Relaxed structures: Rh(111) on Al2O3(11−20) (corundum structure)

The metal film is strained to fit the substrate, and the learned potential PET-MAD placed it. DFT then relaxed the substrate's upper half and the film's two nearest planes, with the rest of the film rigid.

The substrate's slab alone (16 Al and 24 O atoms), relaxed in r2SCAN+rVV10:
40
Lattice="0.5206 5.094 0 -6.9858 0 0 0 0 28.3905" pbc="T T F"
O -1.228 5.091 5.5
O -4.003 1.808 5.753
O -5.955 3.285 5.753
Al -2.392 1.327 6.387
Al -0.582 3.762 6.388
Al -5.741 1.606 6.475
Al -4.218 3.486 6.476
O -0.517 1.777 7.044
O -2.457 3.316 7.046
O -5.24 0 7.277
O -4.98 2.546 7.971
O -2.744 0.761 8.097
O -0.229 4.333 8.097
Al -4.406 1.021 8.821
Al -0.939 1.064 8.76
Al -2.034 4.03 8.76
Al -5.553 4.073 8.82
O -6.23 0.78 9.521
O -3.728 4.314 9.521
O -1.486 2.547 9.713
O -1.747 0 10.282
O -3.99 1.76 10.479
O -5.969 3.334 10.479
Al -5.813 1.524 11.158
Al -2.293 1.482 11.224
Al -4.145 3.57 11.157
Al -0.68 3.611 11.224
O -0.491 1.785 11.88
O -2.482 3.308 11.88
O -5.24 0 12.009
O -4.979 2.546 12.713
O -2.716 0.769 12.938
O -0.257 4.324 12.94
Al -4.478 0.94 13.506
Al -5.481 4.152 13.507
Al -0.842 1.214 13.594
Al -2.131 3.877 13.594
O -6.217 0.734 14.229
O -3.741 4.358 14.229
O -1.486 2.545 14.48

The strained film alone (24 Rh atoms), relaxed in r2SCAN+rVV10:
24
Lattice="0.5206 5.094 0 -6.9858 0 0 0 0 28.3905" pbc="T T F"
Rh -3.819 0.81 16.543
Rh -1.404 1.659 16.543
Rh -5.974 2.508 16.543
Rh -3.559 3.357 16.543
Rh -1.143 4.206 16.543
Rh -5.714 5.055 16.543
Rh -2.339 0.473 18.734
Rh 0.077 1.322 18.734
Rh -4.494 2.171 18.734
Rh -2.078 3.02 18.734
Rh 0.337 3.869 18.734
Rh -4.234 4.718 18.734
Rh -0.854 0.144 20.912
Rh -5.424 0.993 20.912
Rh -3.009 1.842 20.912
Rh -0.593 2.691 20.912
Rh -5.164 3.54 20.912
Rh -2.748 4.389 20.912
Rh -3.9 0.71 23.1
Rh -1.485 1.559 23.1
Rh -6.056 2.408 23.1
Rh -3.64 3.257 23.1
Rh -1.225 4.106 23.1
Rh -5.795 4.955 23.1
